Relaxed surfaces of GeCo9 (Cmmm)

Miller indices refer to the conventional cell with roughly a = 3.5 Å, b = 17.7 Å, c = 3.5 Å. A slab's termination, or an adsorbate's site, needn't be the most stable one. Unless it was free, the lattice is the bulk crystal's, which may come from another functional.

A (010) slab (9 Co and 1 Ge atoms, net moment 14.5 μB), relaxed in RPBE with the first 2 atoms held:
10
Lattice="3.5843 0 0 0 3.5678 0 0 0 21.1101" pbc="T T F"
Co 1.792 0 10.53
Co 0 1.784 10.507
Co 1.792 0 7.039
Co 0 1.784 7.036
Co 0 0 8.718
Co 1.792 1.784 8.719
Co 0 0 12.247
Co 1.792 1.784 12.247
Ge 1.792 0 14.073
Co 0 1.784 14.053

A (010) slab with N added as an adsorbate (18 Co, 2 Ge and 1 N atoms, net moment 27.7 μB), relaxed in RPBE with the first 12 atoms held:
21
Lattice="3.5843 3.5678 0 -3.5843 3.5678 0 0 0 21.1101" pbc="T T F"
Co 0 1.784 5.807
Ge -1.792 3.568 5.787
Ge 1.792 3.568 5.787
Co 0 5.352 5.807
Co 0 0 7.613
Co -1.792 1.784 7.613
Co 1.792 1.784 7.613
Co 0 3.568 7.613
Co -1.792 3.568 9.33
Co 1.792 3.568 9.33
Co 0 1.784 9.354
Co 0 5.352 9.354
Co 0 0 11.129
Co -1.792 1.784 11.132
Co 1.792 1.784 11.132
Co 0 3.568 11.118
Co 0 1.86 12.868
Co -1.723 3.568 12.869
Co 1.723 3.568 12.869
Co 0 5.276 12.868
N 0 0 13.194

A (010) slab with O added as an adsorbate (18 Co, 2 Ge and 1 O atoms, net moment 29.6 μB), relaxed in RPBE with the first 12 atoms held:
21
Lattice="3.5843 3.5678 0 -3.5843 3.5678 0 0 0 21.1101" pbc="T T F"
Co 0 1.784 5.807
Ge -1.792 3.568 5.787
Ge 1.792 3.568 5.787
Co 0 5.352 5.807
Co 0 0 7.613
Co -1.792 1.784 7.613
Co 1.792 1.784 7.613
Co 0 3.568 7.613
Co -1.792 3.568 9.33
Co 1.792 3.568 9.33
Co 0 1.784 9.354
Co 0 5.352 9.354
Co 0 0 11.057
Co -1.792 1.784 11.165
Co 1.792 1.784 11.165
Co 0 3.568 11.182
Co 0 1.791 12.871
Co -1.79 3.568 12.872
Co 1.79 3.568 12.872
Co 0 5.345 12.871
O 0 0 13.766
